Relaxed structures: Fm-3m LiF(100) on F-43m CdSe(100)

5 cells of LiF(100) on 2 of CdSe(100), with [031] along [001]; the film is strained by −2.6% and −2.6% in the plane and +2.0% along its normal. The learned potential PET-MAD placed the film on the substrate, for up to three pairs of terminations. DFT then relaxed up to 6 Å on each side of the interface, with the rest of the substrate held and the rest of the film rigid, and the same atoms of each slab alone.

The interface (16 Cd, 45 F, 45 Li and 16 Se atoms), relaxed in r2SCAN+rVV10:
122
Lattice="4.3211 4.3211 0 -4.3211 4.3211 0 0 0 56" pbc="T T F"
Cd 4.313 4.314 7.542
Se -1.885 4.318 7.66
Se 1.869 4.32 7.66
Cd 2.156 2.158 9.216
Cd 2.156 6.48 9.219
Se -0.004 2.148 10.767
Se -0.006 6.495 10.767
Cd 0 0 12.284
Cd 0 4.321 12.284
Se -2.16 4.321 13.811
Se 2.16 4.321 13.811
Cd -2.161 2.161 15.339
Cd 2.161 2.161 15.339
Se 0 2.161 16.867
Se 0 6.482 16.867
Cd 0 0 18.395
Cd 0 4.321 18.395
Se -2.16 4.321 19.922
Se 2.16 4.321 19.922
Cd -2.161 2.161 21.45
Cd 2.161 2.161 21.45
Se 0 2.161 22.978
Se 0 6.482 22.978
Cd 0 0 24.505
Cd 0 4.321 24.505
Se -2.148 4.296 26.027
Se 2.147 4.314 26.024
Cd -2.168 6.467 27.543
Cd 2.152 6.462 27.576
Se 0.009 1.85 29.118
Se -0.023 6.745 29.119
Cd -0.029 4.297 29.478
F -0.164 4.227 31.98
Li 0.7 2.443 32.185
F 2.408 3.369 32.198
Li 4.155 4.214 32.179
F -2.739 5.066 32.209
Li -1.037 5.99 32.221
F -1.038 1.628 32.279
Li -1.918 3.334 32.284
Li 1.587 5.103 32.312
F 0.703 6.804 32.304
Li -1.022 1.619 34.246
F 0.698 2.503 34.238
Li 2.43 3.348 34.235
Li -2.766 5.082 34.225
F -1.032 5.929 34.244
F -1.878 3.361 34.261
Li -0.168 4.214 34.319
F 4.152 4.217 34.267
F 1.547 5.069 34.266
Li 0.692 6.817 34.252
F -1.031 1.624 36.283
Li 0.7 2.48 36.285
Li -1.901 3.349 36.29
F 2.425 3.348 36.282
F -0.167 4.214 36.291
Li 4.153 4.215 36.277
F -2.76 5.08 36.283
Li 1.566 5.079 36.287
Li -1.037 5.946 36.288
F 0.696 6.805 36.283
Li -1.032 1.62 38.31
F 0.696 2.484 38.31
F -1.897 3.349 38.31
Li 2.425 3.349 38.31
Li -0.168 4.213 38.31
F 4.153 4.213 38.31
Li -2.761 5.077 38.31
F 1.56 5.077 38.31
F -1.032 5.941 38.31
Li 0.696 6.806 38.31
F -1.032 1.62 40.334
Li 0.696 2.484 40.334
Li -1.897 3.349 40.334
F 2.425 3.349 40.334
F -0.168 4.213 40.334
Li 4.153 4.213 40.334
F -2.761 5.077 40.334
Li 1.56 5.077 40.334
Li -1.032 5.941 40.334
F 0.696 6.806 40.334
Li -1.032 1.62 42.358
F 0.696 2.484 42.358
F -1.897 3.349 42.358
Li 2.425 3.349 42.358
Li -0.168 4.213 42.358
F 4.153 4.213 42.358
Li -2.761 5.077 42.358
F 1.56 5.077 42.358
F -1.032 5.941 42.358
Li 0.696 6.806 42.358
F -1.032 1.62 44.382
Li 0.696 2.484 44.382
Li -1.897 3.349 44.382
F 2.425 3.349 44.382
F -0.168 4.213 44.382
Li 4.153 4.213 44.382
F -2.761 5.077 44.382
Li 1.56 5.077 44.382
Li -1.032 5.941 44.382
F 0.696 6.806 44.382
Li -1.029 1.621 46.418
F 0.699 2.485 46.412
F -1.894 3.349 46.412
Li 2.428 3.349 46.418
Li -0.165 4.213 46.418
F 4.156 4.213 46.412
Li -2.758 5.078 46.418
F 1.563 5.077 46.412
F -1.03 5.941 46.412
Li 0.699 6.806 46.418
Li 0.698 2.483 48.39
Li -1.894 3.347 48.39
Li 4.155 4.212 48.39
Li 1.563 5.076 48.39
Li -1.03 5.94 48.39
F -1.028 1.621 48.471
F 2.428 3.349 48.471
F -0.164 4.213 48.471
F -2.757 5.078 48.471
F 0.7 6.806 48.471

The strained slab of Fm-3m LiF(100) alone (45 F and 45 Li atoms), relaxed in r2SCAN+rVV10:
90
Lattice="4.3211 4.3211 0 -4.3211 4.3211 0 0 0 30.24" pbc="T T F"
F -1.033 1.613 7
F 2.424 3.341 7.001
F -0.169 4.205 7
F -2.762 5.069 6.999
F 0.695 6.798 7
Li 0.695 2.475 7.059
Li -1.898 3.341 7.06
Li 4.152 4.204 7.059
Li 1.559 5.069 7.059
Li -1.034 5.933 7.06
Li -1.034 1.613 9.034
F 0.695 2.477 9.046
F -1.898 3.341 9.046
Li 2.422 3.341 9.034
Li -0.17 4.205 9.035
F 4.152 4.205 9.047
Li -2.763 5.07 9.039
F 1.559 5.069 9.047
F -1.034 5.934 9.047
Li 0.695 6.798 9.035
F -1.034 1.613 11.073
Li 0.694 2.477 11.074
Li -1.899 3.34 11.074
F 2.422 3.341 11.073
F -0.17 4.205 11.073
Li 4.15 4.205 11.073
F -2.763 5.069 11.072
Li 1.558 5.069 11.072
Li -1.035 5.933 11.071
F 0.694 6.798 11.073
Li -1.035 1.613 13.099
F 0.693 2.477 13.099
F -1.899 3.341 13.099
Li 2.422 3.341 13.099
Li -0.171 4.205 13.099
F 4.15 4.205 13.099
Li -2.764 5.069 13.099
F 1.558 5.069 13.099
F -1.035 5.934 13.099
Li 0.693 6.798 13.099
F -1.035 1.613 15.122
Li 0.693 2.477 15.122
Li -1.899 3.341 15.122
F 2.422 3.341 15.122
F -0.171 4.205 15.122
Li 4.15 4.205 15.122
F -2.764 5.069 15.122
Li 1.558 5.069 15.122
Li -1.035 5.934 15.122
F 0.693 6.798 15.122
Li -1.035 1.613 17.146
F 0.693 2.477 17.146
F -1.899 3.341 17.146
Li 2.422 3.341 17.146
Li -0.171 4.205 17.146
F 4.15 4.205 17.146
Li -2.764 5.069 17.146
F 1.558 5.069 17.146
F -1.035 5.934 17.146
Li 0.693 6.798 17.146
F -1.035 1.613 19.17
Li 0.693 2.477 19.17
Li -1.899 3.341 19.17
F 2.422 3.341 19.17
F -0.171 4.205 19.17
Li 4.15 4.205 19.17
F -2.764 5.069 19.17
Li 1.558 5.069 19.17
Li -1.035 5.934 19.17
F 0.693 6.798 19.17
Li -1.032 1.613 21.206
F 0.696 2.477 21.2
F -1.897 3.341 21.2
Li 2.425 3.342 21.206
Li -0.168 4.206 21.206
F 4.153 4.205 21.2
Li -2.76 5.07 21.206
F 1.56 5.07 21.2
F -1.032 5.934 21.2
Li 0.696 6.798 21.206
Li 0.696 2.475 23.178
Li -1.897 3.34 23.178
Li 4.152 4.204 23.178
Li 1.56 5.068 23.178
Li -1.033 5.932 23.178
F -1.031 1.613 23.26
F 2.426 3.342 23.26
F -0.167 4.206 23.26
F -2.76 5.07 23.26
F 0.697 6.798 23.26

The interface (16 Cd, 45 F, 45 Li and 16 Se atoms), relaxed in r2SCAN+rVV10:
122
Lattice="4.3211 4.3211 0 -4.3211 4.3211 0 0 0 57.6" pbc="T T F"
Se 2.143 4.314 6.915
Cd 2.156 2.676 8.799
Cd 2.163 5.965 8.788
Se -0.001 6.483 10.245
Se -0.008 2.163 10.252
Cd -4.298 4.322 11.792
Cd -0.021 4.327 11.795
Se -2.16 4.321 13.313
Se 2.16 4.321 13.313
Cd -2.161 2.161 14.841
Cd 2.161 2.161 14.841
Se 0 2.161 16.369
Se 0 6.482 16.369
Cd 0 0 17.896
Cd 0 4.321 17.896
Se -2.16 4.321 19.424
Se 2.16 4.321 19.424
Cd -2.161 2.161 20.952
Cd 2.161 2.161 20.952
Se 0 2.161 22.48
Se 0 6.482 22.48
Cd 0 0 24.007
Cd 0 4.321 24.007
Se -2.16 4.321 25.535
Se 2.16 4.321 25.535
Cd -2.144 2.155 27.024
Cd 2.177 2.189 27.074
Se -0.009 2.034 28.57
Se 0.045 6.371 28.572
Cd -3.782 4.116 30.041
Cd -0.487 4.12 30.011
Se -2.122 4.909 31.717
Li -2.182 4.123 34.45
F 2.136 4.137 34.396
F 0.401 7.591 34.429
Li -0.454 0.676 34.512
F 1.265 1.553 34.484
F -1.315 2.397 34.45
Li 0.405 3.275 34.51
F -0.443 5.005 34.455
Li 1.278 5.869 34.505
Li -1.322 6.73 34.504
F -0.459 0.676 36.486
Li 1.275 1.54 36.474
Li -1.317 2.413 36.477
F 0.412 3.277 36.487
F -2.182 4.135 36.481
Li 2.137 4.138 36.487
Li -0.459 5.002 36.469
F 1.276 5.865 36.481
F -1.317 6.736 36.483
Li 0.415 7.596 36.472
Li -0.452 0.681 38.508
F 1.275 1.546 38.503
F -1.317 2.41 38.502
Li 0.41 3.275 38.508
Li -2.181 4.138 38.504
F 2.139 4.139 38.505
F -0.453 5.003 38.503
Li 1.274 5.868 38.507
Li -1.317 6.731 38.506
F 0.412 7.595 38.503
F -0.453 0.682 40.53
Li 1.276 1.546 40.53
Li -1.317 2.411 40.53
F 0.411 3.275 40.53
F -2.181 4.139 40.53
Li 2.14 4.139 40.53
Li -0.453 5.003 40.53
F 1.276 5.867 40.53
F -1.317 6.732 40.53
Li 0.411 7.596 40.53
Li -0.453 0.682 42.554
F 1.276 1.546 42.554
F -1.317 2.411 42.554
Li 0.411 3.275 42.554
Li -2.181 4.139 42.554
F 2.14 4.139 42.554
F -0.453 5.003 42.554
Li 1.276 5.867 42.554
Li -1.317 6.732 42.554
F 0.411 7.596 42.554
F -0.453 0.682 44.577
Li 1.276 1.546 44.577
Li -1.317 2.411 44.577
F 0.411 3.275 44.577
F -2.181 4.139 44.577
Li 2.14 4.139 44.577
Li -0.453 5.003 44.577
F 1.276 5.867 44.577
F -1.317 6.732 44.577
Li 0.411 7.596 44.577
Li -0.453 0.682 46.601
F 1.276 1.546 46.601
F -1.317 2.411 46.601
Li 0.411 3.275 46.601
Li -2.181 4.139 46.601
F 2.14 4.139 46.601
F -0.453 5.003 46.601
Li 1.276 5.867 46.601
Li -1.317 6.732 46.601
F 0.411 7.596 46.601
F -0.45 0.682 48.631
Li 1.279 1.547 48.638
Li -1.314 2.411 48.638
F 0.414 3.275 48.631
F -2.179 4.139 48.631
Li 2.143 4.14 48.638
Li -0.45 5.004 48.638
F 1.278 5.868 48.631
F -1.314 6.732 48.631
Li 0.414 7.597 48.638
Li -0.45 0.681 50.609
Li 0.414 3.274 50.609
Li -2.179 4.138 50.609
Li 1.278 5.866 50.609
Li -1.315 6.731 50.609
F 1.28 1.547 50.691
F -1.313 2.411 50.691
F 2.144 4.14 50.691
F -0.449 5.004 50.691
F 0.415 7.597 50.691
